Relaxed structures from a DFT study of SiHF adsorbed on Si-terminated tetragonal WSi2(112)

They can include metastable forms and reference structures, such as a clean host or a free molecule. Learned potentials proposed many of the starting structures, and made any amorphous part.

A slab (FHSi61W24), relaxed in rev-vdW-DF2 with the first 48 atoms held:
87
Lattice="12.8777 0 0 -3.2607 9.6582 0 0 0 25" pbc="T T F"
Si 3.079 3.092 6
Si 9.518 3.092 6
Si -0.154 6.311 6
Si 6.285 6.311 6
Si 3.051 9.531 6
Si 9.49 9.531 6
Si 5.51 2.3 6.67
Si 11.949 2.3 6.67
Si 2.276 5.519 6.67
Si 8.715 5.519 6.67
Si -0.957 8.739 6.67
Si 5.482 8.739 6.67
W 1.479 1.485 7.322
W 7.918 1.485 7.322
W 4.685 4.705 7.322
W 11.124 4.705 7.322
W 1.451 7.924 7.322
W 7.89 7.924 7.322
Si 3.887 0.671 7.973
Si 10.326 0.671 7.973
Si 0.654 3.89 7.973
Si 7.093 3.89 7.973
Si 3.86 7.109 7.973
Si 10.299 7.109 7.973
Si 3.085 3.098 8.643
Si 9.524 3.098 8.643
Si -0.148 6.317 8.643
Si 6.29 6.317 8.643
Si 3.057 9.537 8.643
Si 9.496 9.537 8.643
W 5.493 2.283 9.294
W 11.932 2.283 9.294
W 2.26 5.503 9.294
W 8.699 5.503 9.294
W -0.973 8.722 9.294
W 5.465 8.722 9.294
Si 1.462 1.468 9.946
Si 7.901 1.468 9.946
Si 4.668 4.688 9.946
Si 11.107 4.688 9.946
Si 1.435 7.907 9.946
Si 7.874 7.907 9.946
Si 3.893 0.676 10.616
Si 10.332 0.676 10.616
Si 0.66 3.896 10.616
Si 7.099 3.896 10.616
Si 3.866 7.115 10.616
Si 10.304 7.115 10.616
W 3.076 3.091 11.286
W 9.514 3.088 11.271
W -0.161 6.314 11.277
W 6.279 6.309 11.271
W 3.044 9.528 11.269
W 9.496 9.527 11.278
Si 5.514 2.281 11.895
Si 11.952 2.292 11.877
Si 2.268 5.517 11.883
Si 8.709 5.511 11.873
Si -0.955 8.743 11.923
Si 5.48 8.737 11.882
Si 4.659 4.718 12.716
Si 1.453 1.459 12.764
Si 7.885 1.482 12.766
Si 11.082 4.685 12.755
Si 1.403 7.919 12.769
Si 7.847 7.91 12.762
W 3.94 0.716 13.231
W 10.36 0.703 13.181
W 0.687 3.922 13.187
W 7.14 3.936 13.18
W 3.891 7.14 13.177
W 10.319 7.12 13.167
Si 3.005 3.102 13.9
Si 9.466 3.098 13.889
Si -0.214 6.316 13.891
Si 6.234 6.328 13.89
Si 3.024 9.534 13.871
Si 9.421 9.547 13.882
Si 11.83 2.549 14.379
Si 5.346 2.682 14.377
Si 8.617 5.749 14.372
Si 2.147 5.798 14.389
Si 5.384 8.966 14.393
Si -1.223 8.855 14.515
Si 3.578 0.376 15.732
F 1.354 9.147 16.616
H 3.042 1.395 16.686

A slab (FHSi61W24), relaxed in rev-vdW-DF2 with the first 48 atoms held:
87
Lattice="12.8777 0 0 -3.2607 9.6582 0 0 0 25" pbc="T T F"
Si 3.079 3.092 6
Si 9.518 3.092 6
Si -0.154 6.311 6
Si 6.285 6.311 6
Si 3.051 9.531 6
Si 9.49 9.531 6
Si 5.51 2.3 6.67
Si 11.949 2.3 6.67
Si 2.276 5.519 6.67
Si 8.715 5.519 6.67
Si -0.957 8.739 6.67
Si 5.482 8.739 6.67
W 1.479 1.485 7.322
W 7.918 1.485 7.322
W 4.685 4.705 7.322
W 11.124 4.705 7.322
W 1.451 7.924 7.322
W 7.89 7.924 7.322
Si 3.887 0.671 7.973
Si 10.326 0.671 7.973
Si 0.654 3.89 7.973
Si 7.093 3.89 7.973
Si 3.86 7.109 7.973
Si 10.299 7.109 7.973
Si 3.085 3.098 8.643
Si 9.524 3.098 8.643
Si -0.148 6.317 8.643
Si 6.29 6.317 8.643
Si 3.057 9.537 8.643
Si 9.496 9.537 8.643
W 5.493 2.283 9.294
W 11.932 2.283 9.294
W 2.26 5.503 9.294
W 8.699 5.503 9.294
W -0.973 8.722 9.294
W 5.465 8.722 9.294
Si 1.462 1.468 9.946
Si 7.901 1.468 9.946
Si 4.668 4.688 9.946
Si 11.107 4.688 9.946
Si 1.435 7.907 9.946
Si 7.874 7.907 9.946
Si 3.893 0.676 10.616
Si 10.332 0.676 10.616
Si 0.66 3.896 10.616
Si 7.099 3.896 10.616
Si 3.866 7.115 10.616
Si 10.304 7.115 10.616
W 3.084 3.088 11.281
W 9.511 3.088 11.269
W -0.158 6.308 11.272
W 6.281 6.31 11.286
W 3.046 9.533 11.277
W 9.483 9.528 11.271
Si 5.51 2.303 11.925
Si 11.943 2.3 11.883
Si 2.281 5.511 11.878
Si 8.721 5.499 11.882
Si -0.962 8.73 11.872
Si 5.473 8.735 11.882
Si 7.857 7.936 12.721
Si 1.432 1.468 12.756
Si 7.875 1.474 12.764
Si 4.665 4.676 12.767
Si 11.094 4.702 12.765
Si 1.411 7.905 12.753
W 3.907 0.68 13.165
W 10.355 0.701 13.18
W 0.686 3.923 13.182
W 7.154 3.93 13.234
W 3.893 7.139 13.185
W 10.346 7.157 13.178
Si 2.991 3.105 13.883
Si 9.5 3.103 13.869
Si -0.206 6.319 13.889
Si 6.206 6.313 13.907
Si 2.989 9.538 13.892
Si 9.44 9.547 13.89
Si 8.554 5.906 14.344
Si 11.862 2.512 14.401
Si 2.152 5.779 14.38
Si -1.053 8.971 14.372
Si 5.359 8.996 14.387
Si 5.198 2.454 14.515
Si 6.948 3.315 15.698
H 7.773 2.295 16.413
F 6.642 4.458 16.814

A slab (FHSi61W24), relaxed in rev-vdW-DF2 with the first 48 atoms held:
87
Lattice="12.8777 0 0 -3.2607 9.6582 0 0 0 25" pbc="T T F"
Si 3.079 3.092 6
Si 9.518 3.092 6
Si -0.154 6.311 6
Si 6.285 6.311 6
Si 3.051 9.531 6
Si 9.49 9.531 6
Si 5.51 2.3 6.67
Si 11.949 2.3 6.67
Si 2.276 5.519 6.67
Si 8.715 5.519 6.67
Si -0.957 8.739 6.67
Si 5.482 8.739 6.67
W 1.479 1.485 7.322
W 7.918 1.485 7.322
W 4.685 4.705 7.322
W 11.124 4.705 7.322
W 1.451 7.924 7.322
W 7.89 7.924 7.322
Si 3.887 0.671 7.973
Si 10.326 0.671 7.973
Si 0.654 3.89 7.973
Si 7.093 3.89 7.973
Si 3.86 7.109 7.973
Si 10.299 7.109 7.973
Si 3.085 3.098 8.643
Si 9.524 3.098 8.643
Si -0.148 6.317 8.643
Si 6.29 6.317 8.643
Si 3.057 9.537 8.643
Si 9.496 9.537 8.643
W 5.493 2.283 9.294
W 11.932 2.283 9.294
W 2.26 5.503 9.294
W 8.699 5.503 9.294
W -0.973 8.722 9.294
W 5.465 8.722 9.294
Si 1.462 1.468 9.946
Si 7.901 1.468 9.946
Si 4.668 4.688 9.946
Si 11.107 4.688 9.946
Si 1.435 7.907 9.946
Si 7.874 7.907 9.946
Si 3.893 0.676 10.616
Si 10.332 0.676 10.616
Si 0.66 3.896 10.616
Si 7.099 3.896 10.616
Si 3.866 7.115 10.616
Si 10.304 7.115 10.616
W 3.073 3.093 11.277
W 9.509 3.089 11.27
W -0.151 6.297 11.277
W 6.287 6.306 11.265
W 3.047 9.529 11.272
W 9.488 9.533 11.276
Si 5.503 2.29 11.878
Si 11.929 2.308 11.855
Si 8.706 5.519 11.88
Si -0.958 8.733 11.88
Si 5.481 8.739 11.874
Si 2.264 5.507 11.955
Si 4.697 4.699 12.677
Si 7.896 1.448 12.76
Si 1.476 1.454 12.754
Si 11.092 4.675 12.765
Si 1.45 7.887 12.763
Si 7.867 7.889 12.771
W 3.919 0.704 13.186
W 10.343 0.702 13.179
W 0.663 3.92 13.247
W 7.11 3.922 13.181
W 3.907 7.139 13.173
W 10.322 7.141 13.174
Si 3.083 3.055 13.874
Si 9.509 3.064 13.885
Si -0.174 6.29 13.871
Si 6.288 6.265 13.889
Si 3.051 9.467 13.895
Si 9.508 9.468 13.892
Si 12.127 2.15 14.308
Si 5.737 2.188 14.379
Si 8.891 5.455 14.392
Si -0.75 8.656 14.396
Si 5.648 8.662 14.364
Si 2.747 5.388 14.598
Si 0.976 4.421 15.751
H 0.053 5.235 16.603
F 1.433 3.202 16.737

A slab (FHSi61W24), relaxed in rev-vdW-DF2 with the first 48 atoms held:
87
Lattice="12.8777 0 0 -3.2607 9.6582 0 0 0 25" pbc="T T F"
Si 3.079 3.092 6
Si 9.518 3.092 6
Si -0.154 6.311 6
Si 6.285 6.311 6
Si 3.051 9.531 6
Si 9.49 9.531 6
Si 5.51 2.3 6.67
Si 11.949 2.3 6.67
Si 2.276 5.519 6.67
Si 8.715 5.519 6.67
Si -0.957 8.739 6.67
Si 5.482 8.739 6.67
W 1.479 1.485 7.322
W 7.918 1.485 7.322
W 4.685 4.705 7.322
W 11.124 4.705 7.322
W 1.451 7.924 7.322
W 7.89 7.924 7.322
Si 3.887 0.671 7.973
Si 10.326 0.671 7.973
Si 0.654 3.89 7.973
Si 7.093 3.89 7.973
Si 3.86 7.109 7.973
Si 10.299 7.109 7.973
Si 3.085 3.098 8.643
Si 9.524 3.098 8.643
Si -0.148 6.317 8.643
Si 6.29 6.317 8.643
Si 3.057 9.537 8.643
Si 9.496 9.537 8.643
W 5.493 2.283 9.294
W 11.932 2.283 9.294
W 2.26 5.503 9.294
W 8.699 5.503 9.294
W -0.973 8.722 9.294
W 5.465 8.722 9.294
Si 1.462 1.468 9.946
Si 7.901 1.468 9.946
Si 4.668 4.688 9.946
Si 11.107 4.688 9.946
Si 1.435 7.907 9.946
Si 7.874 7.907 9.946
Si 3.893 0.676 10.616
Si 10.332 0.676 10.616
Si 0.66 3.896 10.616
Si 7.099 3.896 10.616
Si 3.866 7.115 10.616
Si 10.304 7.115 10.616
W 3.081 3.084 11.265
W 9.532 3.102 11.331
W -0.158 6.312 11.273
W 6.276 6.312 11.268
W 3.041 9.53 11.273
W 9.499 9.525 11.286
Si 5.502 2.292 11.88
Si 11.933 2.301 11.932
Si 2.275 5.521 11.871
Si 8.716 5.512 11.882
Si -0.964 8.727 11.88
Si 5.47 8.734 11.881
Si 1.491 1.464 12.692
Si 7.868 1.451 12.75
Si 11.132 4.704 12.727
Si 1.43 7.894 12.749
Si 7.838 7.906 12.739
Si 4.652 4.679 12.751
W 3.908 0.701 13.186
W 10.338 0.677 13.16
W 0.708 3.916 13.159
W 7.109 3.927 13.174
W 3.886 7.144 13.189
W 10.326 7.14 13.188
Si 9.386 3.03 13.933
Si 3.064 3.074 13.881
Si -0.163 6.258 13.892
Si 6.226 6.322 13.88
Si 3.02 9.534 13.893
Si 9.453 9.467 13.893
Si 5.501 2.413 14.395
Si 2.337 5.538 14.368
Si 8.575 5.759 14.37
Si -0.787 8.664 14.384
Si 5.448 8.9 14.394
Si -0.575 2.115 14.459
Si 10.686 2.939 15.886
F 10.996 4.289 16.733
H 9.951 2.026 16.815

A slab (FHSi61W24), relaxed in rev-vdW-DF2 with the first 48 atoms held:
87
Lattice="12.8777 0 0 -3.2607 9.6582 0 0 0 25" pbc="T T F"
Si 3.079 3.092 6
Si 9.518 3.092 6
Si -0.154 6.311 6
Si 6.285 6.311 6
Si 3.051 9.531 6
Si 9.49 9.531 6
Si 5.51 2.3 6.67
Si 11.949 2.3 6.67
Si 2.276 5.519 6.67
Si 8.715 5.519 6.67
Si -0.957 8.739 6.67
Si 5.482 8.739 6.67
W 1.479 1.485 7.322
W 7.918 1.485 7.322
W 4.685 4.705 7.322
W 11.124 4.705 7.322
W 1.451 7.924 7.322
W 7.89 7.924 7.322
Si 3.887 0.671 7.973
Si 10.326 0.671 7.973
Si 0.654 3.89 7.973
Si 7.093 3.89 7.973
Si 3.86 7.109 7.973
Si 10.299 7.109 7.973
Si 3.085 3.098 8.643
Si 9.524 3.098 8.643
Si -0.148 6.317 8.643
Si 6.29 6.317 8.643
Si 3.057 9.537 8.643
Si 9.496 9.537 8.643
W 5.493 2.283 9.294
W 11.932 2.283 9.294
W 2.26 5.503 9.294
W 8.699 5.503 9.294
W -0.973 8.722 9.294
W 5.465 8.722 9.294
Si 1.462 1.468 9.946
Si 7.901 1.468 9.946
Si 4.668 4.688 9.946
Si 11.107 4.688 9.946
Si 1.435 7.907 9.946
Si 7.874 7.907 9.946
Si 3.893 0.676 10.616
Si 10.332 0.676 10.616
Si 0.66 3.896 10.616
Si 7.099 3.896 10.616
Si 3.866 7.115 10.616
Si 10.304 7.115 10.616
W 3.072 3.092 11.27
W 9.514 3.094 11.274
W -0.165 6.311 11.273
W 6.294 6.307 11.291
W 3.064 9.54 11.322
W 9.493 9.522 11.266
Si 5.512 2.291 11.884
Si 11.947 2.3 11.874
Si 2.264 5.514 11.88
Si 8.708 5.508 11.882
Si -0.964 8.732 11.879
Si 5.464 8.741 11.926
Si 7.923 1.484 12.725
Si 4.632 4.682 12.74
Si 11.104 4.675 12.746
Si 1.403 7.888 12.749
Si 7.903 7.902 12.7
Si 1.451 1.457 12.754
W 3.914 0.702 13.177
W 10.377 0.698 13.154
W 0.68 3.923 13.188
W 7.122 3.921 13.188
W 3.869 7.118 13.16
W 10.321 7.141 13.186
Si 9.513 3.04 13.896
Si 3.019 3.099 13.883
Si 6.248 6.236 13.896
Si -0.185 6.31 13.893
Si 2.96 9.466 13.922
Si 9.481 9.515 13.882
Si 12.011 2.315 14.374
Si 5.364 2.545 14.375
Si 8.9 5.438 14.389
Si 2.239 5.683 14.394
Si 5.845 8.534 14.446
Si -0.941 8.835 14.393
Si 7.671 0.068 15.814
H 8.113 1.401 16.343
F 3.628 9.013 17.042
